Relaxed structures: Pnma GeS(001) on P-4m2 InGaAs2(100) [zincblende (110)]

2 cells of GeS(001) on 3 of InGaAs2(100), with [010] along [011]; the film is strained by +0.4% and −3.5% in the plane and +0.9% along its normal. The learned potential PET-MAD placed the film on the substrate, for up to three pairs of terminations. DFT then relaxed up to 6 Å on each side of the interface, with the rest of the substrate held and the rest of the film rigid, and the same atoms of each slab alone.

The strained slab of Pnma GeS(001) alone (40 Ge and 40 S atoms), relaxed in r2SCAN+rVV10:
80
Lattice="4.1287 5.929 0 -8.2574 5.929 0 0 0 35.84" pbc="T T F"
Ge -0.175 0.898 6.621
Ge 1.89 3.862 6.622
S -1.863 2.089 7.887
S 0.202 5.053 7.887
S -6.614 7.757 7.907
S -4.549 10.722 7.907
Ge -4.616 6.343 8.435
Ge -2.551 9.307 8.435
Ge -0.505 3.352 9.476
Ge 1.56 6.317 9.476
S -5.918 5.046 10.003
S -3.852 8.01 10.004
S -2.418 4.716 10.102
S -0.353 7.681 10.102
Ge -7.876 6.417 10.7
Ge -5.811 9.381 10.699
Ge -3.711 3.415 11.695
Ge -1.647 6.38 11.695
S -6.544 7.689 12.275
S -4.48 10.654 12.275
S -1.804 2.064 12.4
S 0.261 5.028 12.4
Ge -4.639 6.324 12.957
Ge -2.575 9.289 12.957
Ge -0.516 3.365 13.991
Ge 1.549 6.33 13.991
S -5.936 5.033 14.541
S -3.872 7.998 14.541
S -2.426 4.736 14.636
S -0.362 7.7 14.636
Ge -7.849 6.401 15.176
Ge -5.785 9.365 15.176
Ge -3.718 3.437 16.218
Ge -1.654 6.401 16.218
S -6.55 7.696 16.759
S -4.486 10.66 16.759
S -1.805 2.067 16.856
S 0.259 5.032 16.856
Ge -4.639 6.324 17.405
Ge -2.575 9.289 17.405
Ge -0.516 3.365 18.439
Ge 1.549 6.33 18.439
S -5.936 5.033 18.989
S -3.872 7.998 18.989
S -2.426 4.736 19.084
S -0.362 7.7 19.084
Ge -7.849 6.401 19.624
Ge -5.785 9.365 19.624
Ge -3.718 3.437 20.666
Ge -1.654 6.401 20.666
S -6.55 7.696 21.207
S -4.486 10.66 21.207
S -1.805 2.067 21.303
S 0.259 5.032 21.303
Ge -4.639 6.324 21.853
Ge -2.575 9.289 21.853
Ge -0.516 3.365 22.887
Ge 1.549 6.33 22.887
S -5.936 5.033 23.437
S -3.872 7.998 23.437
S -2.413 4.726 23.592
S -0.349 7.69 23.592
Ge -7.838 6.382 24.153
Ge -5.773 9.347 24.153
Ge -3.739 3.452 25.169
Ge -1.674 6.417 25.169
S -6.54 7.679 25.734
S -4.476 10.644 25.734
S -1.808 2.101 25.894
S 0.256 5.066 25.894
Ge -4.63 6.316 26.38
Ge -2.565 9.28 26.38
Ge -0.49 3.387 27.458
Ge 1.574 6.352 27.458
S -2.474 4.784 28.021
S -5.987 5.051 27.954
S -0.41 7.748 28.021
S -3.923 8.016 27.954
Ge -4.323 3.879 29.278
Ge -2.259 6.844 29.278

The interface (36 As, 18 Ga, 40 Ge, 18 In and 40 S atoms), relaxed in r2SCAN+rVV10:
152
Lattice="4.1287 5.929 0 -8.2574 5.929 0 0 0 61.44" pbc="T T F"
As -2.07 4.101 6.976
As 2.058 4.101 6.976
As -2.07 10.031 6.976
In -4.135 5.509 7.614
In -0.006 5.509 7.614
In -4.135 11.438 7.614
As 0 1.605 9.223
Ga -2.063 2.978 9.176
Ga 2.066 2.978 9.176
As -4.128 7.534 9.223
As 0 7.534 9.223
Ga -2.063 8.907 9.176
As -2.064 4.307 11.292
As 2.065 4.307 11.292
In -4.128 5.923 11.315
In 0.001 5.923 11.315
As -2.064 10.236 11.292
In -4.128 11.852 11.315
As 0 1.602 13.364
Ga -2.064 2.965 13.364
Ga 2.064 2.965 13.364
As -4.129 7.531 13.364
As 0 7.531 13.364
Ga -2.064 8.893 13.364
In 0 0 15.428
As -2.064 4.327 15.428
As 2.064 4.327 15.428
In -4.129 5.929 15.428
In 0 5.929 15.428
As -2.064 10.256 15.428
As 0 1.602 17.493
Ga -2.064 2.965 17.493
Ga 2.064 2.965 17.493
As -4.129 7.531 17.493
As 0 7.531 17.493
Ga -2.064 8.893 17.493
In 0 0 19.557
As -2.064 4.327 19.557
As 2.064 4.327 19.557
In -4.129 5.929 19.557
In 0 5.929 19.557
As -2.064 10.256 19.557
As 0 1.602 21.621
Ga -2.064 2.965 21.621
Ga 2.064 2.965 21.621
As -4.129 7.531 21.621
As 0 7.531 21.621
Ga -2.064 8.893 21.621
In 0 0 23.686
As -2.064 4.327 23.686
As 2.064 4.327 23.686
In -4.129 5.929 23.686
In 0 5.929 23.686
As -2.064 10.256 23.686
As -0.01 1.603 25.741
Ga -2.087 2.957 25.748
Ga -6.19 8.876 25.72
Ga -2.054 8.867 25.712
As -4.124 7.496 25.801
As -0.007 7.478 25.81
As 2.028 4.359 27.734
As -2.027 10.284 27.737
As -2.062 4.305 27.846
In -4.128 11.826 27.776
In -4.099 5.978 27.979
In -0.028 5.979 28.007
Ga -2.079 8.557 29.448
Ga -2.213 2.587 29.617
Ga -6.098 8.767 29.619
As 0.013 1.512 29.889
As -4.097 7.416 30.19
As -0.105 7.369 30.286
Ge -7.091 5.861 31.457
Ge 1.951 3.713 31.952
S -2.03 2.177 32.949
S 0.216 4.9 32.875
S -4.505 10.67 32.964
S -6.583 7.588 33.065
Ge -4.512 6.232 33.665
Ge -2.494 9.135 33.664
Ge 1.567 6.379 34.416
Ge -0.62 3.202 34.484
S -2.421 4.696 35.242
S -5.954 4.96 35.172
S -0.421 7.588 35.218
S -3.861 7.946 35.227
Ge -7.935 6.356 35.843
Ge -5.845 9.321 35.838
Ge -3.739 3.348 36.78
Ge -1.666 6.314 36.86
S -6.582 7.626 37.398
S -4.521 10.589 37.421
S -1.828 1.993 37.486
S 0.249 4.957 37.495
Ge -4.655 6.253 38.049
Ge -2.591 9.218 38.049
Ge -0.532 3.294 39.082
Ge 1.532 6.259 39.082
S -5.952 4.962 39.632
S -3.888 7.927 39.632
S -2.442 4.665 39.727
S -0.378 7.629 39.727
Ge -7.865 6.33 40.267
Ge -5.801 9.294 40.267
Ge -3.735 3.366 41.309
Ge -1.67 6.33 41.309
S -1.822 1.997 41.947
S 0.243 4.961 41.947
S -6.566 7.625 41.85
S -4.502 10.589 41.85
Ge -4.655 6.253 42.496
Ge -2.591 9.218 42.496
Ge -0.532 3.294 43.53
Ge 1.532 6.259 43.53
S -5.952 4.962 44.08
S -3.888 7.927 44.08
S -2.442 4.665 44.175
S -0.378 7.629 44.175
Ge -7.865 6.33 44.715
Ge -5.801 9.294 44.715
Ge -3.735 3.366 45.757
Ge -1.67 6.33 45.757
S -6.566 7.625 46.298
S -4.502 10.589 46.298
S -1.822 1.997 46.395
S 0.243 4.961 46.395
Ge -4.655 6.253 46.944
Ge -2.591 9.218 46.944
Ge -0.532 3.294 47.978
Ge 1.532 6.259 47.978
S -5.952 4.962 48.528
S -3.888 7.927 48.528
S -2.43 4.655 48.683
S -0.365 7.62 48.683
Ge -7.854 6.311 49.244
Ge -5.79 9.276 49.244
Ge -3.755 3.381 50.26
Ge -1.691 6.346 50.26
S -6.556 7.608 50.825
S -4.492 10.573 50.825
S -1.825 2.03 50.985
S 0.239 4.995 50.985
Ge -4.646 6.245 51.471
Ge -2.582 9.209 51.471
Ge -0.507 3.316 52.549
Ge 1.558 6.281 52.549
S -6.003 4.98 53.045
S -3.939 7.945 53.045
S -2.49 4.713 53.112
S -0.426 7.677 53.112
Ge -4.34 3.808 54.369
Ge -2.275 6.773 54.369
